Relaxed structures from a DFT study of HCl adsorbed on amorphous Al2O3 with 7.2 OH per nm²

They can include metastable forms and reference structures, such as a clean host or a free molecule. Learned potentials proposed many of the starting structures, and made any amorphous part.

A slab (Al36ClH15O61), relaxed in r2SCAN+rVV10 with the first 52 atoms held:
113
Lattice="10.3634 0 0 -0.0736 10.699 0 0 0 29" pbc="T T F"
H 0.559 4.656 5
H 9.607 0.713 5.199
H 5.632 10.403 5.731
O 0.467 5.129 5.829
O 9.748 10.666 5.761
H 9.216 6.821 6.071
O 5.081 10.394 6.52
H 5.85 3.325 6.611
H 1.074 0.032 6.696
O 8.667 6.339 6.703
O 9.895 2.857 6.856
O 7.309 9.059 6.923
O 7.394 1.112 7.008
O 5.21 2.731 7.013
O 2.407 3.369 7.13
Al 9.449 4.684 7.081
Al 1.776 5.05 7.104
O 2.843 6.349 7.106
Al 8.641 10.293 7.097
O 1.708 0.529 7.281
Al 1.059 2.227 7.485
Al 5.694 1.061 7.626
O 7.882 4.029 7.639
O 9.609 8.793 7.656
Al 8.473 2.212 7.85
Al 5.698 9.097 7.78
Al 8.071 7.673 7.858
O 3.776 9.044 8.201
Al 3.864 3.176 8.336
O 0.419 4.942 8.326
O 9.387 0.712 8.424
Al 3.141 7.388 8.432
O 4.031 1.361 8.509
O 6.329 7.542 8.528
Al 2.936 10.63 8.5
O 5.972 10.427 8.972
Al 6.879 4.149 9.114
O 0.801 2.328 9.245
O 5.134 4.168 9.174
Al 10.305 8.272 9.16
O 1.593 7.613 9.329
O 9.011 7.104 9.36
O 7.605 2.534 9.503
O 2.728 4.054 9.619
Al 0.226 0.58 9.739
O 4.096 6.629 9.674
Al 0.954 4.024 9.782
O 1.936 10.629 9.955
O 7.274 5.504 10.122
Al 5.875 6.843 10.183
O 9.971 9.604 10.252
Al 4.009 4.947 10.604
Al 5.875 10.118 10.641
Al 8.896 5.933 10.709
O 10.07 4.553 10.964
Al 8.003 1.807 11.09
Al 1.987 7.275 11.081
O 9.73 1.324 11.189
O 6.362 8.447 11.19
O 4.377 10.544 11.499
O 6.876 0.544 11.574
O 2.472 5.648 11.564
O 5.231 5.974 11.619
O 0.274 7.425 11.669
Al 2.546 10.393 11.689
O 4.489 3.604 11.809
Al 10.097 9.132 11.902
O 2.741 8.526 12.071
O 7.609 3.08 12.218
O 2.283 1.45 12.288
O 8.625 5.922 12.52
O 0.888 10.238 12.52
Al 0.374 1.223 12.694
Al 3.502 2.544 12.787
Al 6.004 3.336 12.82
Al 9.709 4.365 12.837
Al 7.064 8.513 12.869
O 8.814 8.61 12.953
Al 5.345 0.225 13.05
Al 2.261 5.398 13.295
Al 5.137 6.155 13.322
O 0.184 2.877 13.38
O 5.047 1.908 13.488
Al 9.948 7.054 13.474
O 0.563 5.527 13.565
H 1.624 3.337 13.843
O 2.573 3.71 13.798
O 6.493 7.151 13.798
O 6.609 9.984 13.785
O 9.385 0.818 13.878
O 6.034 4.728 13.927
O 3.491 6.553 13.881
Al 2.84 8.348 13.95
O 3.857 10.019 13.899
Al 7.642 5.643 14.112
O 0.974 8.065 14.185
O 8.642 4.161 14.368
Al 9.121 2.47 14.649
Al 8.039 10.608 14.691
O 8.853 6.754 14.947
H 3.863 10.099 14.871
H 0.765 8.469 15.038
O 7.617 1.554 15.349
H 8.594 7.607 15.374
O 3.06 8.63 15.68
O 8.527 9.346 15.774
O 10.098 2.492 16.207
H 7.514 1.583 16.321
H 2.955 7.951 16.345
H 10.321 3.351 16.58
H 8.665 9.652 16.684
H 9.665 1.882 17.006
Cl 8.75 0.919 18.081

A slab (Al36ClH15O61), relaxed in r2SCAN+rVV10 with the first 52 atoms held:
113
Lattice="10.3634 0 0 -0.0736 10.699 0 0 0 29" pbc="T T F"
H 0.559 4.656 5
H 9.607 0.713 5.199
H 5.632 10.403 5.731
O 0.467 5.129 5.829
O 9.748 10.666 5.761
H 9.216 6.821 6.071
O 5.081 10.394 6.52
H 5.85 3.325 6.611
H 1.074 0.032 6.696
O 8.667 6.339 6.703
O 9.895 2.857 6.856
O 7.309 9.059 6.923
O 7.394 1.112 7.008
O 5.21 2.731 7.013
O 2.407 3.369 7.13
Al 9.449 4.684 7.081
Al 1.776 5.05 7.104
O 2.843 6.349 7.106
Al 8.641 10.293 7.097
O 1.708 0.529 7.281
Al 1.059 2.227 7.485
Al 5.694 1.061 7.626
O 7.882 4.029 7.639
O 9.609 8.793 7.656
Al 8.473 2.212 7.85
Al 5.698 9.097 7.78
Al 8.071 7.673 7.858
O 3.776 9.044 8.201
Al 3.864 3.176 8.336
O 0.419 4.942 8.326
O 9.387 0.712 8.424
Al 3.141 7.388 8.432
O 4.031 1.361 8.509
O 6.329 7.542 8.528
Al 2.936 10.63 8.5
O 5.972 10.427 8.972
Al 6.879 4.149 9.114
O 0.801 2.328 9.245
O 5.134 4.168 9.174
Al 10.305 8.272 9.16
O 1.593 7.613 9.329
O 9.011 7.104 9.36
O 7.605 2.534 9.503
O 2.728 4.054 9.619
Al 0.226 0.58 9.739
O 4.096 6.629 9.674
Al 0.954 4.024 9.782
O 1.936 10.629 9.955
O 7.274 5.504 10.122
Al 5.875 6.843 10.183
O 9.971 9.604 10.252
Al 4.009 4.947 10.604
Al 5.884 10.119 10.639
Al 8.89 5.936 10.69
O 10.027 4.534 10.909
Al 8.024 1.804 11.078
Al 2.01 7.226 11.105
O 9.735 1.284 11.221
O 6.377 8.461 11.207
O 4.397 10.561 11.504
O 6.886 0.551 11.58
O 5.259 5.96 11.608
O 0.277 7.421 11.642
O 4.564 3.552 11.734
O 2.521 5.637 11.672
Al 2.562 10.37 11.669
Al 10.119 9.119 11.89
O 2.76 8.533 12.047
O 7.673 3.093 12.204
O 2.32 1.409 12.298
O 8.591 5.927 12.484
O 0.909 10.209 12.529
Al 0.422 1.196 12.71
Al 3.557 2.524 12.72
Al 6.046 3.357 12.771
Al 9.664 4.332 12.754
Al 7.101 8.528 12.881
Al 5.408 0.236 13.037
O 8.848 8.621 12.963
O 0.175 2.867 13.309
Al 5.162 6.17 13.305
O 0.509 5.476 13.423
Al 9.971 7.013 13.421
O 5.112 1.919 13.487
Al 2.242 5.421 13.536
H 1.685 3.308 13.746
O 2.623 3.665 13.698
O 6.518 7.167 13.803
O 6.696 10.03 13.812
O 6.059 4.73 13.901
O 3.568 6.614 13.88
Al 2.889 8.349 13.922
O 3.983 9.963 13.911
O 9.563 0.81 14.072
Al 7.661 5.65 14.088
O 1.042 7.951 14.15
O 8.648 4.163 14.353
Al 9.257 2.539 14.662
Al 8.112 10.632 14.731
O 8.883 6.748 14.92
H 4.013 9.977 14.886
H 0.994 7.975 15.117
H 8.596 7.59 15.329
O 7.794 1.608 15.417
O 3 8.639 15.685
H 7.009 1.973 15.828
O 8.416 9.376 15.882
O 0.002 2.931 16.124
H 0.565 3.802 16.09
Cl 1.824 5.257 16.071
H 3.024 7.861 16.246
H 0.552 2.273 16.56
H 9.026 9.496 16.609

A slab (Al36ClH15O61), relaxed in r2SCAN+rVV10 with the first 52 atoms held:
113
Lattice="10.3634 0 0 -0.0736 10.699 0 0 0 29" pbc="T T F"
H 0.559 4.656 5
H 9.607 0.713 5.199
H 5.632 10.403 5.731
O 0.467 5.129 5.829
O 9.748 10.666 5.761
H 9.216 6.821 6.071
O 5.081 10.394 6.52
H 5.85 3.325 6.611
H 1.074 0.032 6.696
O 8.667 6.339 6.703
O 9.895 2.857 6.856
O 7.309 9.059 6.923
O 7.394 1.112 7.008
O 5.21 2.731 7.013
O 2.407 3.369 7.13
Al 9.449 4.684 7.081
Al 1.776 5.05 7.104
O 2.843 6.349 7.106
Al 8.641 10.293 7.097
O 1.708 0.529 7.281
Al 1.059 2.227 7.485
Al 5.694 1.061 7.626
O 7.882 4.029 7.639
O 9.609 8.793 7.656
Al 8.473 2.212 7.85
Al 5.698 9.097 7.78
Al 8.071 7.673 7.858
O 3.776 9.044 8.201
Al 3.864 3.176 8.336
O 0.419 4.942 8.326
O 9.387 0.712 8.424
Al 3.141 7.388 8.432
O 4.031 1.361 8.509
O 6.329 7.542 8.528
Al 2.936 10.63 8.5
O 5.972 10.427 8.972
Al 6.879 4.149 9.114
O 0.801 2.328 9.245
O 5.134 4.168 9.174
Al 10.305 8.272 9.16
O 1.593 7.613 9.329
O 9.011 7.104 9.36
O 7.605 2.534 9.503
O 2.728 4.054 9.619
Al 0.226 0.58 9.739
O 4.096 6.629 9.674
Al 0.954 4.024 9.782
O 1.936 10.629 9.955
O 7.274 5.504 10.122
Al 5.875 6.843 10.183
O 9.971 9.604 10.252
Al 4.009 4.947 10.604
Al 5.884 10.12 10.643
Al 8.893 5.939 10.706
O 10.058 4.546 10.961
Al 8.012 1.809 11.087
Al 1.981 7.265 11.084
O 9.746 1.34 11.197
O 6.368 8.445 11.189
O 4.386 10.529 11.506
O 6.897 0.541 11.566
O 2.467 5.644 11.564
O 5.231 5.971 11.62
O 0.256 7.414 11.659
Al 2.551 10.384 11.689
O 4.498 3.581 11.787
Al 10.091 9.119 11.898
O 2.728 8.522 12.071
O 7.625 3.088 12.216
O 2.293 1.428 12.301
O 8.609 5.92 12.517
O 0.878 10.222 12.526
Al 0.402 1.206 12.685
Al 3.481 2.574 12.821
Al 5.999 3.327 12.799
Al 9.687 4.375 12.816
Al 7.055 8.508 12.871
O 8.808 8.615 12.96
Al 5.327 0.221 13.064
Al 2.26 5.353 13.304
Al 5.123 6.143 13.325
O 0.274 2.901 13.377
O 5.05 1.906 13.489
O 0.548 5.522 13.545
Al 9.945 7.046 13.475
H 1.292 3.257 13.67
O 2.55 3.706 13.776
O 6.482 7.146 13.801
O 6.614 9.991 13.784
O 9.383 0.885 13.865
O 6.041 4.717 13.917
O 3.48 6.551 13.878
O 3.862 9.995 13.909
Al 2.831 8.328 13.952
Al 7.631 5.636 14.104
O 0.961 8.057 14.184
O 8.656 4.141 14.355
Al 9.1 2.473 14.721
Al 8.058 10.608 14.665
O 8.844 6.736 14.946
H 3.86 10.069 14.882
H 0.745 8.488 15.022
O 7.641 1.524 15.409
H 8.591 7.587 15.374
O 3.032 8.625 15.686
O 8.587 9.365 15.748
O 10.127 2.481 16.223
H 2.912 7.948 16.35
H 7.559 1.511 16.386
H 0.118 3.305 16.569
H 8.729 9.673 16.656
H 9.708 1.873 17.055
Cl 8.835 0.914 18.119

A slab (Al36ClH15O61), relaxed in r2SCAN+rVV10 with the first 52 atoms held:
113
Lattice="10.3634 0 0 -0.0736 10.699 0 0 0 29" pbc="T T F"
H 0.559 4.656 5
H 9.607 0.713 5.199
H 5.632 10.403 5.731
O 0.467 5.129 5.829
O 9.748 10.666 5.761
H 9.216 6.821 6.071
O 5.081 10.394 6.52
H 5.85 3.325 6.611
H 1.074 0.032 6.696
O 8.667 6.339 6.703
O 9.895 2.857 6.856
O 7.309 9.059 6.923
O 7.394 1.112 7.008
O 5.21 2.731 7.013
O 2.407 3.369 7.13
Al 9.449 4.684 7.081
Al 1.776 5.05 7.104
O 2.843 6.349 7.106
Al 8.641 10.293 7.097
O 1.708 0.529 7.281
Al 1.059 2.227 7.485
Al 5.694 1.061 7.626
O 7.882 4.029 7.639
O 9.609 8.793 7.656
Al 8.473 2.212 7.85
Al 5.698 9.097 7.78
Al 8.071 7.673 7.858
O 3.776 9.044 8.201
Al 3.864 3.176 8.336
O 0.419 4.942 8.326
O 9.387 0.712 8.424
Al 3.141 7.388 8.432
O 4.031 1.361 8.509
O 6.329 7.542 8.528
Al 2.936 10.63 8.5
O 5.972 10.427 8.972
Al 6.879 4.149 9.114
O 0.801 2.328 9.245
O 5.134 4.168 9.174
Al 10.305 8.272 9.16
O 1.593 7.613 9.329
O 9.011 7.104 9.36
O 7.605 2.534 9.503
O 2.728 4.054 9.619
Al 0.226 0.58 9.739
O 4.096 6.629 9.674
Al 0.954 4.024 9.782
O 1.936 10.629 9.955
O 7.274 5.504 10.122
Al 5.875 6.843 10.183
O 9.971 9.604 10.252
Al 4.009 4.947 10.604
Al 5.897 10.117 10.633
Al 8.89 5.936 10.7
O 10.084 4.591 10.962
Al 8.016 1.803 11.091
Al 1.995 7.286 11.087
O 9.729 1.298 11.198
O 6.367 8.44 11.175
O 4.396 10.558 11.455
O 6.908 0.523 11.58
O 2.472 5.648 11.584
O 5.235 5.967 11.619
O 0.295 7.471 11.711
Al 2.566 10.423 11.719
O 4.485 3.587 11.779
Al 10.102 9.18 11.91
O 2.768 8.535 12.058
O 2.267 1.522 12.23
O 7.603 3.059 12.24
O 8.643 5.964 12.512
O 0.907 10.266 12.534
Al 0.405 1.258 12.708
Al 3.492 2.564 12.804
Al 5.988 3.358 12.786
Al 9.749 4.424 12.84
Al 7.056 8.519 12.845
Al 5.303 0.244 13.018
O 8.805 8.668 12.967
O 0.072 2.891 13.307
Al 2.272 5.43 13.322
Al 5.125 6.164 13.322
O 5.059 1.922 13.484
Al 9.97 7.102 13.482
O 0.579 5.565 13.606
O 6.493 7.16 13.784
O 6.523 9.961 13.775
O 3.649 10.185 13.774
O 9.398 0.796 13.934
O 2.835 3.842 13.886
O 6.035 4.737 13.917
O 3.499 6.607 13.876
Al 2.855 8.406 13.935
Al 7.638 5.68 14.083
O 0.995 8.106 14.211
O 8.632 4.228 14.379
Al 9.048 2.505 14.499
H 3.383 10.607 14.616
Al 7.968 10.626 14.626
H 2.448 3.357 14.664
O 8.848 6.805 14.944
H 0.861 8.432 15.109
O 7.531 1.607 15.174
H 8.542 7.649 15.341
H 6.713 1.934 15.553
Cl 2.314 1.613 15.711
O 3.144 8.641 15.655
O 8.327 9.427 15.827
H 0.568 2.193 16.062
O 9.989 2.583 16.132
H 3.17 7.875 16.228
H 10.093 3.501 16.41
H 8.816 9.664 16.615

A slab (Al36ClH15O61), relaxed in r2SCAN+rVV10 with the first 52 atoms held:
113
Lattice="10.3634 0 0 -0.0736 10.699 0 0 0 29" pbc="T T F"
H 0.559 4.656 5
H 9.607 0.713 5.199
H 5.632 10.403 5.731
O 0.467 5.129 5.829
O 9.748 10.666 5.761
H 9.216 6.821 6.071
O 5.081 10.394 6.52
H 5.85 3.325 6.611
H 1.074 0.032 6.696
O 8.667 6.339 6.703
O 9.895 2.857 6.856
O 7.309 9.059 6.923
O 7.394 1.112 7.008
O 5.21 2.731 7.013
O 2.407 3.369 7.13
Al 9.449 4.684 7.081
Al 1.776 5.05 7.104
O 2.843 6.349 7.106
Al 8.641 10.293 7.097
O 1.708 0.529 7.281
Al 1.059 2.227 7.485
Al 5.694 1.061 7.626
O 7.882 4.029 7.639
O 9.609 8.793 7.656
Al 8.473 2.212 7.85
Al 5.698 9.097 7.78
Al 8.071 7.673 7.858
O 3.776 9.044 8.201
Al 3.864 3.176 8.336
O 0.419 4.942 8.326
O 9.387 0.712 8.424
Al 3.141 7.388 8.432
O 4.031 1.361 8.509
O 6.329 7.542 8.528
Al 2.936 10.63 8.5
O 5.972 10.427 8.972
Al 6.879 4.149 9.114
O 0.801 2.328 9.245
O 5.134 4.168 9.174
Al 10.305 8.272 9.16
O 1.593 7.613 9.329
O 9.011 7.104 9.36
O 7.605 2.534 9.503
O 2.728 4.054 9.619
Al 0.226 0.58 9.739
O 4.096 6.629 9.674
Al 0.954 4.024 9.782
O 1.936 10.629 9.955
O 7.274 5.504 10.122
Al 5.875 6.843 10.183
O 9.971 9.604 10.252
Al 4.009 4.947 10.604
Al 5.889 10.126 10.644
Al 8.893 5.931 10.695
O 10.048 4.54 10.948
Al 8.02 1.818 11.088
Al 1.993 7.264 11.08
O 9.747 1.329 11.212
O 6.372 8.449 11.192
O 4.391 10.53 11.505
O 6.895 0.556 11.574
O 2.476 5.647 11.572
O 5.235 5.974 11.623
O 0.263 7.417 11.645
Al 2.553 10.394 11.689
O 4.518 3.565 11.766
Al 10.096 9.123 11.896
O 2.729 8.533 12.062
O 7.645 3.128 12.185
O 2.309 1.422 12.323
O 8.606 5.921 12.51
O 0.876 10.223 12.535
Al 0.399 1.203 12.716
Al 3.493 2.586 12.829
Al 6.014 3.325 12.779
Al 9.661 4.341 12.802
Al 7.061 8.5 12.87
O 8.814 8.597 12.954
Al 5.339 0.225 13.054
O 0.3 2.91 13.343
Al 2.261 5.353 13.323
Al 5.124 6.139 13.328
Al 9.957 7.029 13.415
O 5.072 1.907 13.494
O 0.534 5.504 13.514
H 1.247 3.249 13.661
O 2.616 3.733 13.789
O 6.501 7.133 13.809
O 6.626 9.986 13.783
O 9.398 0.916 13.927
O 6.042 4.708 13.911
O 3.489 6.569 13.875
Al 2.835 8.331 13.938
O 3.889 9.977 13.913
Al 7.632 5.611 14.083
O 0.964 8.032 14.15
O 8.656 4.136 14.356
Al 8.049 10.643 14.66
Al 9.178 2.504 14.879
H 3.871 10.064 14.883
O 8.871 6.727 14.955
H 0.805 8.378 15.038
H 8.589 7.593 15.336
O 7.613 1.542 15.378
O 2.974 8.629 15.683
O 8.506 9.374 15.76
H 7.037 1.742 16.116
H 10.058 6.083 16.068
O 10.136 2.464 16.291
H 2.793 7.925 16.307
H 0.225 3.247 16.608
H 8.958 9.601 16.574
Cl 0.68 5.826 16.911

A slab (Al36ClH15O61), relaxed in r2SCAN+rVV10 with the first 52 atoms held:
113
Lattice="10.3634 0 0 -0.0736 10.699 0 0 0 29" pbc="T T F"
H 0.559 4.656 5
H 9.607 0.713 5.199
H 5.632 10.403 5.731
O 0.467 5.129 5.829
O 9.748 10.666 5.761
H 9.216 6.821 6.071
O 5.081 10.394 6.52
H 5.85 3.325 6.611
H 1.074 0.032 6.696
O 8.667 6.339 6.703
O 9.895 2.857 6.856
O 7.309 9.059 6.923
O 7.394 1.112 7.008
O 5.21 2.731 7.013
O 2.407 3.369 7.13
Al 9.449 4.684 7.081
Al 1.776 5.05 7.104
O 2.843 6.349 7.106
Al 8.641 10.293 7.097
O 1.708 0.529 7.281
Al 1.059 2.227 7.485
Al 5.694 1.061 7.626
O 7.882 4.029 7.639
O 9.609 8.793 7.656
Al 8.473 2.212 7.85
Al 5.698 9.097 7.78
Al 8.071 7.673 7.858
O 3.776 9.044 8.201
Al 3.864 3.176 8.336
O 0.419 4.942 8.326
O 9.387 0.712 8.424
Al 3.141 7.388 8.432
O 4.031 1.361 8.509
O 6.329 7.542 8.528
Al 2.936 10.63 8.5
O 5.972 10.427 8.972
Al 6.879 4.149 9.114
O 0.801 2.328 9.245
O 5.134 4.168 9.174
Al 10.305 8.272 9.16
O 1.593 7.613 9.329
O 9.011 7.104 9.36
O 7.605 2.534 9.503
O 2.728 4.054 9.619
Al 0.226 0.58 9.739
O 4.096 6.629 9.674
Al 0.954 4.024 9.782
O 1.936 10.629 9.955
O 7.274 5.504 10.122
Al 5.875 6.843 10.183
O 9.971 9.604 10.252
Al 4.009 4.947 10.604
Al 5.89 10.124 10.641
Al 8.889 5.934 10.705
O 10.052 4.547 10.954
Al 8.019 1.818 11.088
Al 1.99 7.267 11.083
O 9.746 1.325 11.213
O 6.375 8.45 11.186
O 4.389 10.534 11.496
O 6.893 0.554 11.576
O 2.474 5.647 11.565
O 5.236 5.974 11.619
O 0.27 7.427 11.671
Al 2.553 10.396 11.692
O 4.517 3.571 11.769
Al 10.093 9.128 11.897
O 2.739 8.531 12.063
O 7.645 3.124 12.183
O 2.307 1.428 12.319
O 8.607 5.93 12.519
O 0.88 10.223 12.536
Al 0.397 1.202 12.716
Al 3.492 2.589 12.829
Al 6.019 3.334 12.779
Al 9.661 4.357 12.811
Al 7.065 8.508 12.862
Al 5.334 0.236 13.041
O 8.814 8.628 12.965
O 0.293 2.91 13.346
Al 2.265 5.349 13.309
Al 5.133 6.133 13.324
O 5.072 1.915 13.494
O 0.545 5.507 13.53
Al 9.965 7.037 13.459
H 1.24 3.248 13.66
O 2.615 3.732 13.794
O 6.482 7.159 13.81
O 6.602 9.986 13.782
O 9.398 0.908 13.931
O 6.056 4.715 13.908
O 3.495 6.557 13.868
Al 2.859 8.326 13.931
O 3.855 10.012 13.897
Al 7.644 5.627 14.129
O 1 8.036 14.188
O 8.657 4.136 14.357
Al 8.028 10.653 14.651
Al 9.172 2.507 14.866
O 8.87 6.75 14.939
H 3.852 10.096 14.867
H 0.862 8.307 15.104
O 7.598 1.564 15.348
H 8.587 7.589 15.357
O 3.089 8.579 15.683
O 8.406 9.402 15.799
H 6.973 1.791 16.036
H 6.051 7.595 16.046
O 10.127 2.445 16.287
H 3.145 7.829 16.274
H 0.275 3.198 16.577
H 8.858 9.632 16.613
Cl 6.037 6.646 16.918

A slab (Al36ClH15O61), relaxed in r2SCAN+rVV10 with the first 52 atoms held:
113
Lattice="10.3634 0 0 -0.0736 10.699 0 0 0 29" pbc="T T F"
H 0.559 4.656 5
H 9.607 0.713 5.199
H 5.632 10.403 5.731
O 0.467 5.129 5.829
O 9.748 10.666 5.761
H 9.216 6.821 6.071
O 5.081 10.394 6.52
H 5.85 3.325 6.611
H 1.074 0.032 6.696
O 8.667 6.339 6.703
O 9.895 2.857 6.856
O 7.309 9.059 6.923
O 7.394 1.112 7.008
O 5.21 2.731 7.013
O 2.407 3.369 7.13
Al 9.449 4.684 7.081
Al 1.776 5.05 7.104
O 2.843 6.349 7.106
Al 8.641 10.293 7.097
O 1.708 0.529 7.281
Al 1.059 2.227 7.485
Al 5.694 1.061 7.626
O 7.882 4.029 7.639
O 9.609 8.793 7.656
Al 8.473 2.212 7.85
Al 5.698 9.097 7.78
Al 8.071 7.673 7.858
O 3.776 9.044 8.201
Al 3.864 3.176 8.336
O 0.419 4.942 8.326
O 9.387 0.712 8.424
Al 3.141 7.388 8.432
O 4.031 1.361 8.509
O 6.329 7.542 8.528
Al 2.936 10.63 8.5
O 5.972 10.427 8.972
Al 6.879 4.149 9.114
O 0.801 2.328 9.245
O 5.134 4.168 9.174
Al 10.305 8.272 9.16
O 1.593 7.613 9.329
O 9.011 7.104 9.36
O 7.605 2.534 9.503
O 2.728 4.054 9.619
Al 0.226 0.58 9.739
O 4.096 6.629 9.674
Al 0.954 4.024 9.782
O 1.936 10.629 9.955
O 7.274 5.504 10.122
Al 5.875 6.843 10.183
O 9.971 9.604 10.252
Al 4.009 4.947 10.604
Al 5.897 10.12 10.644
Al 8.884 5.941 10.721
O 10.048 4.545 10.957
Al 8.026 1.816 11.084
Al 1.989 7.264 11.08
O 9.755 1.331 11.213
O 6.375 8.443 11.194
O 4.395 10.532 11.501
O 6.9 0.554 11.575
O 2.476 5.647 11.566
O 5.237 5.968 11.616
O 0.265 7.426 11.661
Al 2.559 10.388 11.683
O 4.52 3.559 11.756
Al 10.094 9.128 11.898
O 2.747 8.527 12.054
O 7.662 3.112 12.199
O 2.308 1.428 12.313
O 8.603 5.937 12.541
O 0.89 10.22 12.526
Al 0.422 1.204 12.701
Al 3.498 2.585 12.82
Al 6.022 3.33 12.768
Al 9.636 4.371 12.816
Al 7.064 8.477 12.874
Al 5.342 0.226 13.048
O 8.812 8.648 12.969
Al 2.264 5.348 13.309
Al 5.145 6.126 13.318
O 0.28 2.904 13.384
Al 9.966 7.027 13.443
O 5.074 1.907 13.49
O 0.546 5.497 13.524
H 1.243 3.256 13.681
O 2.603 3.721 13.782
O 6.486 7.139 13.835
O 6.614 9.972 13.779
O 9.431 0.891 13.924
O 6.024 4.688 13.909
O 3.504 6.55 13.874
Al 2.861 8.319 13.922
O 3.877 9.986 13.906
O 1.009 8.031 14.154
Al 7.616 5.641 14.292
O 8.659 4.132 14.373
Al 8.06 10.614 14.616
Al 9.176 2.494 14.796
O 8.936 6.796 14.949
H 3.881 10.046 14.879
H 0.898 8.243 15.09
O 7.605 1.546 15.296
H 8.657 7.647 15.349
O 3.014 8.581 15.689
O 8.478 9.433 15.817
H 7.013 1.708 16.03
O 7.05 5.477 16.199
H 6.444 4.729 16.272
H 3.167 7.827 16.256
H 9.044 9.706 16.542
Cl 10.256 2.542 16.657
H 7.832 5.282 16.732
